Relaxed structures from a DFT study of HfCl4 adsorbed on bare 4H-SiC(11-20)

They can include metastable forms and reference structures, such as a clean host or a free molecule. Learned potentials proposed many of the starting structures, and made any amorphous part.

A slab (C56Cl4HfSi56), relaxed in r2SCAN+rVV10 with the first 48 atoms held:
117
Lattice="10.6518 0 0 0 10.0683 0 0 0 30" pbc="T T F"
C 5.322 3.176 5
C 10.648 3.176 5
C 0.009 8.21 5
C 5.334 8.21 5
C 3.58 0.685 5.093
C 8.906 0.686 5.093
C 1.751 5.72 5.093
C 7.077 5.72 5.093
Si 0.177 4.915 5.233
Si 5.503 4.915 5.233
Si 5.154 9.95 5.233
Si 10.48 9.95 5.233
Si 3.742 2.418 5.278
Si 9.068 2.418 5.278
Si 1.589 7.452 5.278
Si 6.915 7.453 5.278
Si 2.654 0.008 6.533
Si 7.98 0.009 6.532
C 0.896 0.635 6.545
C 6.222 0.635 6.545
Si 0.884 2.519 6.497
Si 6.21 2.519 6.497
Si 2.677 5.043 6.533
Si 8.003 5.043 6.533
C 4.435 5.669 6.545
C 9.761 5.669 6.545
Si 4.447 7.553 6.497
Si 9.773 7.553 6.497
C 2.646 3.164 6.559
C 7.971 3.164 6.558
C 2.685 8.198 6.559
C 8.011 8.198 6.559
C 3.536 0.614 8.109
C 8.862 0.615 8.109
Si 3.553 2.506 8.117
Si 8.879 2.507 8.117
C 0.009 3.133 8.095
C 5.335 3.133 8.095
Si 0.018 5.021 8.114
Si 5.344 5.021 8.114
C 1.795 5.648 8.109
C 7.121 5.649 8.109
Si 1.778 7.54 8.117
Si 7.104 7.542 8.118
C 5.322 8.167 8.096
C 10.648 8.167 8.095
Si 5.313 10.055 8.114
Si 10.639 10.055 8.114
C 6.214 0.616 9.643
Si 0.884 2.509 9.646
Si 6.209 2.511 9.642
C 2.659 3.143 9.648
C 7.986 3.144 9.642
Si 2.666 5.031 9.645
Si 7.996 5.032 9.643
C 9.773 5.649 9.65
C 4.443 5.651 9.643
Si 4.447 7.546 9.645
Si 9.777 7.546 9.645
C 2.671 8.177 9.645
C 7.999 8.177 9.643
Si 2.661 10.064 9.645
Si 7.992 10.063 9.643
C 0.884 0.616 9.65
C 3.538 0.612 11.178
C 8.87 0.614 11.174
Si 3.555 2.502 11.174
Si 8.878 2.501 11.163
C 0.003 3.137 11.207
C 5.335 3.134 11.191
Si 0.015 5.03 11.193
Si 5.34 5.024 11.174
C 1.791 5.648 11.176
C 7.117 5.651 11.174
Si 1.779 7.541 11.176
Si 7.103 7.543 11.169
C 5.322 8.166 11.193
C 10.65 8.166 11.19
Si 5.315 10.054 11.174
Si 10.647 10.053 11.195
Si 7.992 0.004 12.744
C 6.236 0.635 12.737
C 2.645 3.163 12.741
C 7.971 3.175 12.709
Si 7.995 5.056 12.748
C 4.429 5.667 12.742
C 9.753 5.663 12.749
C 2.688 8.196 12.735
C 8.015 8.197 12.724
Si 2.657 0.006 12.757
C 0.893 0.624 12.763
Si 0.899 2.494 12.756
Si 6.209 2.518 12.783
Si 2.665 5.047 12.753
Si 4.447 7.551 12.793
Si 9.781 7.559 12.789
Si 3.761 2.422 14.017
Si 9.001 2.404 14
Si 1.595 7.444 14.027
Si 6.919 7.456 14.005
Si 5.169 9.95 14.047
Si 5.501 4.919 14.052
C 3.604 0.692 14.177
C 8.932 0.683 14.164
Si 0.091 5.045 14.192
C 1.748 5.705 14.179
C 7.071 5.724 14.188
Si 10.558 9.97 14.206
C 5.341 3.179 14.283
C 10.64 3.18 14.299
C 0.007 8.193 14.274
C 5.34 8.212 14.286
Cl 0.871 0.566 16.132
Cl 9.99 5.368 16.248
Hf 0.391 3.013 16.42
Cl 2.584 3.474 17.028
Cl 9.433 2.532 18.03

A slab (C56Cl4HfSi56), relaxed in r2SCAN+rVV10 with the first 48 atoms held:
117
Lattice="10.6518 0 0 0 10.0683 0 0 0 30" pbc="T T F"
C 5.322 3.176 5
C 10.648 3.176 5
C 0.009 8.21 5
C 5.334 8.21 5
C 3.58 0.685 5.093
C 8.906 0.686 5.093
C 1.751 5.72 5.093
C 7.077 5.72 5.093
Si 0.177 4.915 5.233
Si 5.503 4.915 5.233
Si 5.154 9.95 5.233
Si 10.48 9.95 5.233
Si 3.742 2.418 5.278
Si 9.068 2.418 5.278
Si 1.589 7.452 5.278
Si 6.915 7.453 5.278
Si 2.654 0.008 6.533
Si 7.98 0.009 6.532
C 0.896 0.635 6.545
C 6.222 0.635 6.545
Si 0.884 2.519 6.497
Si 6.21 2.519 6.497
Si 2.677 5.043 6.533
Si 8.003 5.043 6.533
C 4.435 5.669 6.545
C 9.761 5.669 6.545
Si 4.447 7.553 6.497
Si 9.773 7.553 6.497
C 2.646 3.164 6.559
C 7.971 3.164 6.558
C 2.685 8.198 6.559
C 8.011 8.198 6.559
C 3.536 0.614 8.109
C 8.862 0.615 8.109
Si 3.553 2.506 8.117
Si 8.879 2.507 8.117
C 0.009 3.133 8.095
C 5.335 3.133 8.095
Si 0.018 5.021 8.114
Si 5.344 5.021 8.114
C 1.795 5.648 8.109
C 7.121 5.649 8.109
Si 1.778 7.54 8.117
Si 7.104 7.542 8.118
C 5.322 8.167 8.096
C 10.648 8.167 8.095
Si 5.313 10.055 8.114
Si 10.639 10.055 8.114
C 0.888 0.617 9.643
Si 0.884 2.512 9.644
Si 6.207 2.512 9.645
C 2.66 3.143 9.645
C 7.984 3.143 9.643
Si 2.67 5.029 9.645
Si 7.991 5.028 9.643
C 9.769 5.651 9.643
Si 4.447 7.543 9.647
Si 9.774 7.545 9.642
C 2.672 8.177 9.648
C 7.998 8.179 9.642
Si 2.666 10.065 9.645
Si 7.987 10.067 9.643
C 6.21 0.615 9.65
C 4.447 5.65 9.651
C 3.54 0.614 11.176
C 8.866 0.617 11.174
Si 3.553 2.507 11.176
Si 8.88 2.509 11.169
C 0.009 3.132 11.193
C 5.333 3.132 11.19
Si 0.016 5.02 11.174
Si 5.336 5.019 11.196
C 1.793 5.647 11.178
C 7.114 5.648 11.174
Si 1.777 7.537 11.174
Si 7.105 7.536 11.163
C 5.328 8.171 11.207
C 10.649 8.168 11.191
Si 5.316 10.064 11.194
Si 10.643 10.058 11.174
Si 7.988 0.022 12.748
C 0.903 0.633 12.742
C 2.644 3.162 12.735
C 7.968 3.163 12.724
Si 7.991 5.038 12.744
C 9.747 5.669 12.737
C 2.687 8.198 12.741
C 8.014 8.209 12.709
Si 2.667 0.013 12.753
C 6.229 0.629 12.75
Si 0.885 2.518 12.793
Si 6.202 2.524 12.79
Si 2.675 5.041 12.757
C 4.438 5.659 12.763
Si 4.433 7.529 12.757
Si 9.775 7.552 12.784
Si 3.736 2.41 14.027
Si 9.064 2.423 14.005
Si 0.162 4.916 14.047
Si 6.983 7.438 13.998
Si 1.57 7.457 14.014
Si 10.483 9.954 14.051
Si 5.24 0.011 14.195
C 3.582 0.671 14.181
C 8.913 0.691 14.187
Si 5.426 4.935 14.207
C 1.727 5.727 14.177
C 7.051 5.717 14.162
C 5.324 3.159 14.274
C 10.643 3.178 14.287
C 5.343 8.215 14.3
C 10.643 8.214 14.284
Cl 4.46 5.599 16.136
Cl 5.999 0.339 16.246
Hf 4.984 8.036 16.427
Cl 2.824 8.524 17.117
Cl 6.663 7.541 17.96
